Relaxed surfaces of Nb3O6In4 (P-6m2)

Miller indices refer to the conventional cell with roughly a = 3.0 Å, c = 24.2 Å. A slab's termination, or an adsorbate's site, needn't be the most stable one. Unless it was free, the lattice is the bulk crystal's, which may come from another functional.

A (11-23) slab (32 In, 24 Nb and 48 O atoms), relaxed in r2SCAN+rVV10 with the first 50 atoms held:
104
Lattice="5.1574 0 0 2.5787 24.6446 0 0 0 28.8732" pbc="T T F"
O 5.157 4.684 11.838
In 2.579 12.596 11.782
O 5.157 22.063 12.013
Nb 3.438 5.916 12.065
O 2.579 14.784 12.186
Nb 6.877 23.296 12.24
O 5.157 7.162 12.295
Nb 6.017 16.03 12.415
O 5.157 24.528 12.467
O 2.579 17.262 12.642
In 5.157 9.35 12.698
In 2.579 2.142 12.884
In 2.579 19.534 13.061
In 5.157 12.326 13.247
O 2.579 4.414 13.302
Nb 0.86 5.646 13.529
O 2.579 21.793 13.477
O 5.157 14.514 13.65
Nb 4.298 23.026 13.704
O 2.579 6.892 13.759
Nb 3.438 15.76 13.879
O 2.579 24.258 13.932
O 5.157 16.992 14.107
In 2.579 9.08 14.162
In 5.157 1.872 14.348
In 5.157 19.264 14.525
In 2.579 12.057 14.711
O 5.157 4.145 14.767
O 5.157 21.523 14.942
Nb 3.438 5.376 14.994
O 2.579 14.245 15.114
O 5.157 6.622 15.223
Nb 6.877 22.756 15.169
Nb 6.017 15.491 15.344
O 5.157 23.988 15.396
In 5.157 8.811 15.627
O 2.579 16.722 15.571
In 2.579 1.603 15.812
In 2.579 18.995 15.989
O 2.579 3.875 16.231
In 5.157 11.787 16.175
O 2.579 21.254 16.406
Nb 0.86 5.107 16.458
O 5.157 13.975 16.578
Nb 4.298 22.486 16.633
O 2.579 6.353 16.687
Nb 3.438 15.221 16.808
O 2.579 23.719 16.86
O 5.157 16.453 17.035
In 2.579 8.541 17.091
In 5.166 13.309 6.975
O 5.029 15.353 7.985
In 5.157 20.297 8.143
Nb 3.621 16.656 8.204
O 5.039 17.903 8.354
In 2.583 12.988 8.634
O 2.549 15.226 9.289
O 5.235 22.51 9.29
Nb 6.02 16.452 9.521
Nb 6.637 23.755 9.462
In 2.583 2.778 9.6
O 2.661 0.35 9.717
O 2.555 17.669 9.65
In 2.58 20.054 9.821
In 5.158 12.805 10.223
O 2.452 4.934 10.507
O 2.596 22.358 10.496
Nb 1.006 6.144 10.776
O 5.159 15.009 10.775
Nb 4.291 23.529 10.844
O 0.017 0.1 10.904
O 2.451 7.437 10.965
In 2.596 9.626 10.977
Nb 3.424 16.248 10.995
O 5.163 17.47 11.148
In 5.16 2.452 11.157
In 5.16 19.787 11.386
In 5.16 1.35 17.487
O 5.163 3.667 17.725
In 5.16 18.685 17.716
Nb 3.424 4.889 17.878
In 2.596 11.511 17.896
O 2.451 13.7 17.909
O 5.175 21.037 17.97
Nb 6.87 22.252 18.029
O 5.159 6.128 18.098
Nb 6.163 14.993 18.097
O 2.452 16.203 18.366
O 5.175 23.424 18.378
In 5.158 8.332 18.65
In 2.58 1.083 19.052
O 2.555 3.468 19.223
O 2.661 20.787 19.156
In 2.583 18.359 19.274
Nb 0.863 4.685 19.352
Nb 4.058 22.027 19.411
O 2.549 5.911 19.584
O 2.656 23.272 19.584
In 2.583 8.149 20.239
O 5.039 3.234 20.519
In 5.157 0.84 20.73
Nb 3.621 4.481 20.669
O 5.029 5.784 20.888
In 5.166 7.828 21.899

A (11-21) slab (28 In, 21 Nb and 42 O atoms), relaxed in r2SCAN+rVV10 with the first 34 atoms held:
91
Lattice="5.1574 0 0 2.5787 24.2822 0 0 0 25.0405" pbc="T T F"
Nb 6.877 24.008 10.58
O 2.579 0.977 10.657
In 2.579 3.27 10.797
O 2.579 5.576 10.939
Nb 0.86 6.826 11.016
O 2.579 8.091 11.094
In 2.579 10.311 11.23
In 2.579 13.332 11.415
O 2.579 15.553 11.552
Nb 6.017 16.817 11.63
O 2.579 18.067 11.706
In 2.579 20.374 11.848
O 2.579 22.666 11.989
O 5.157 0.886 12.143
Nb 4.298 23.917 12.066
In 5.157 3.178 12.283
O 5.157 5.484 12.425
Nb 3.438 6.735 12.502
O 5.157 7.999 12.58
In 5.157 10.22 12.716
In 5.157 13.241 12.902
O 5.157 15.461 13.038
Nb 3.438 16.726 13.116
O 5.157 17.976 13.192
In 5.157 20.282 13.334
O 5.157 22.575 13.475
O 2.579 0.794 13.629
Nb 6.877 23.826 13.552
In 2.579 3.087 13.769
O 2.579 5.393 13.911
Nb 0.86 6.643 13.988
O 2.579 7.908 14.066
In 2.579 10.129 14.202
In 2.579 13.149 14.388
In 5.144 20.613 7.139
In 2.578 3.46 7.537
O 5.239 22.819 7.71
O 2.669 1.08 7.822
Nb 6.659 24.107 7.778
In 2.551 10.469 7.851
In 2.631 13.601 8.041
O 2.471 5.754 8.126
Nb 1.048 6.997 8.217
O 2.49 8.271 8.299
In 2.58 20.47 8.608
O 2.475 15.714 8.733
Nb 6.185 16.987 8.826
O 2.479 18.232 8.879
In 5.156 3.365 9.021
O 2.595 22.854 9.011
O 5.171 1.003 9.101
Nb 4.284 24.066 9.148
O 5.144 5.711 9.436
In 5.128 10.426 9.369
Nb 3.445 6.913 9.574
O 5.131 8.161 9.596
In 5.193 13.435 9.584
O 5.137 15.664 10.059
Nb 3.446 16.903 10.172
O 5.149 18.124 10.202
In 5.166 20.483 10.285
O 5.15 22.776 10.528
O 2.574 15.391 14.503
Nb 5.998 16.636 14.546
O 2.564 17.867 14.621
O 2.594 22.534 15.02
Nb 4.288 23.747 14.964
In 2.539 20.141 15.141
O 5.175 0.67 15.157
O 5.143 5.359 15.428
Nb 3.446 6.57 15.436
In 5.157 2.998 15.549
O 5.133 7.814 15.547
In 5.173 10.055 16.019
Nb 3.433 16.579 16.003
O 5.129 15.347 16.07
O 5.128 17.765 16.134
In 5.138 13.082 16.274
O 5.231 22.428 16.261
O 2.658 0.642 16.398
Nb 6.651 23.675 16.355
O 2.466 5.258 16.745
In 5.093 20.136 16.651
Nb 1.041 6.505 16.787
O 2.485 7.781 16.862
In 2.577 2.935 17.05
O 2.488 15.271 17.315
Nb 6.244 16.597 17.383
O 2.482 17.806 17.387
In 2.606 9.902 17.568
In 2.561 13.055 17.789

A (11-21) slab (28 In, 21 Nb and 42 O atoms), relaxed in r2SCAN+rVV10 with the first 35 atoms held:
91
Lattice="5.1574 0 0 2.5787 24.2822 0 0 0 24.9966" pbc="T T F"
Nb 3.438 16.909 10.576
O 5.157 18.159 10.653
In 5.157 20.465 10.795
O 5.157 22.757 10.935
Nb 6.877 24.008 11.012
O 2.579 0.977 11.089
In 2.579 3.27 11.23
O 2.579 5.576 11.372
Nb 0.86 6.826 11.448
O 2.579 8.091 11.526
In 2.579 10.311 11.662
In 2.579 13.332 11.848
O 2.579 15.553 11.984
Nb 6.017 16.817 12.062
O 2.579 18.067 12.139
In 2.579 20.374 12.281
O 2.579 22.666 12.421
Nb 4.298 23.917 12.498
O 5.157 0.886 12.575
In 5.157 3.178 12.716
O 5.157 5.484 12.858
Nb 3.438 6.735 12.934
O 5.157 7.999 13.012
In 5.157 10.22 13.149
In 5.157 13.241 13.334
O 5.157 15.461 13.47
Nb 3.438 16.726 13.548
O 5.157 17.976 13.625
In 5.157 20.282 13.767
O 5.157 22.575 13.907
Nb 6.877 23.826 13.984
O 2.579 0.794 14.061
In 2.579 3.087 14.202
O 2.579 5.393 14.344
Nb 0.86 6.643 14.42
In 5.133 13.589 6.992
In 5.159 20.62 7.517
O 5.064 15.753 7.708
Nb 3.628 17.036 7.776
O 5.051 18.286 7.812
In 2.578 3.516 7.958
O 5.237 22.923 8.159
Nb 6.647 24.178 8.208
O 2.659 1.147 8.311
In 2.55 13.508 8.44
O 2.457 5.782 8.535
In 2.602 10.493 8.479
Nb 1.023 7.014 8.657
O 2.461 8.318 8.7
O 2.554 15.741 9.019
In 2.581 20.556 9.015
Nb 6.028 16.982 9.129
O 2.567 18.192 9.127
O 2.596 22.892 9.404
In 5.157 3.39 9.455
O 5.175 1.028 9.551
Nb 4.289 24.094 9.596
O 5.141 5.718 9.882
Nb 3.446 6.93 9.99
In 5.167 10.432 9.965
O 5.129 8.181 10.054
In 5.141 13.458 10.194
O 5.165 15.658 10.518
O 2.586 7.894 14.478
In 2.562 10.094 14.803
O 2.55 15.371 14.943
In 2.588 13.12 15.032
Nb 6.024 16.622 15.006
O 2.562 17.834 15.114
O 2.596 22.524 15.446
Nb 4.289 23.74 15.401
In 2.579 20.162 15.541
O 5.175 0.66 15.593
O 5.146 5.36 15.869
Nb 3.449 6.57 15.868
In 5.16 2.996 15.981
O 5.133 7.811 15.977
O 5.04 15.234 16.296
Nb 3.602 16.538 16.339
In 5.18 13.059 16.517
O 5.035 17.77 16.461
In 5.128 10.044 16.556
O 5.238 22.405 16.685
O 2.659 0.629 16.838
Nb 6.647 23.656 16.788
In 5.157 20.036 17.039
O 2.473 5.266 17.185
Nb 1.05 6.516 17.221
O 2.485 7.799 17.288
In 2.58 2.932 17.479
In 2.554 9.963 18.005

A (11-22) slab (28 In, 21 Nb and 42 O atoms), relaxed in r2SCAN+rVV10 with the first 35 atoms held:
91
Lattice="5.1574 0 0 0 24.4188 0 0 0 24.8756" pbc="T T F"
Nb 0.86 16.814 10.523
O 0 5.454 10.627
O 2.579 18.057 10.676
Nb 3.438 6.697 10.78
O 0 7.955 10.934
In 2.579 20.35 10.957
In 0 10.163 11.206
O 2.579 22.63 11.237
Nb 4.298 23.874 11.39
O 2.579 0.699 11.543
In 0 13.167 11.575
In 2.579 2.979 11.823
O 0 15.375 11.846
Nb 3.438 16.632 12.001
O 2.579 5.272 12.105
O 0 17.876 12.153
Nb 0.86 6.516 12.258
O 2.579 7.773 12.412
In 0 20.169 12.435
In 2.579 9.981 12.683
O 0 22.449 12.715
Nb 1.719 23.693 12.868
O 0 0.518 13.021
In 2.579 12.985 13.052
In 0 2.798 13.301
O 2.579 15.193 13.324
Nb 0.86 16.451 13.478
O 0 5.091 13.583
O 2.579 17.694 13.631
Nb 3.438 6.334 13.735
O 0 7.591 13.89
In 2.579 19.987 13.913
In 0 9.8 14.161
O 2.579 22.267 14.193
Nb 4.298 23.511 14.346
In 0.009 3.57 7.131
In 4.333 14.254 7.215
O 2.49 15.637 7.715
Nb 1.069 16.895 7.724
In 2.575 20.6 7.697
O 5.041 5.739 7.784
O 2.467 18.204 7.774
Nb 3.626 7.017 8.001
In 5.149 10.636 7.961
O 5.034 8.319 8.114
O 2.659 22.943 8.468
In 2.574 3.309 8.606
Nb 4.071 24.185 8.59
O 2.646 1.027 8.761
O 5.12 15.661 9.001
Nb 3.443 16.928 9.109
O 5.157 18.11 9.059
O 2.563 5.664 9.155
In 0.001 20.491 9.175
Nb 0.873 6.871 9.318
In 2.561 10.382 9.446
O 2.553 8.108 9.451
O 0.011 22.847 9.714
In 2.585 13.418 9.774
O 0.008 0.84 9.994
Nb 1.708 24.038 9.97
In 5.149 3.203 10.266
O 2.577 15.559 10.437
O 2.583 0.317 14.459
In 5.128 12.771 14.807
O 5.135 15.011 14.766
Nb 3.435 16.254 14.894
In 2.604 2.59 15.103
O 2.567 5.017 15.175
Nb 0.873 6.216 15.169
O 5.156 17.395 15.216
O 2.554 7.45 15.377
In 0.004 19.757 15.692
Nb 1.707 23.359 15.744
In 2.581 9.735 15.818
O 0.013 22.149 15.789
O 2.514 14.762 15.947
O 0.023 0.12 16.017
Nb 1.069 15.992 16.292
O 5.077 4.86 16.419
Nb 3.685 6.138 16.546
O 2.494 17.239 16.47
In 0.041 2.512 16.58
O 5.06 7.392 16.605
In 2.493 12.728 16.951
O 2.655 21.982 16.968
O 2.647 0.085 17.195
In 2.585 19.534 17.158
Nb 4.025 23.275 17.151
In 0.029 10.583 17.348
In 5.017 13.701 17.987
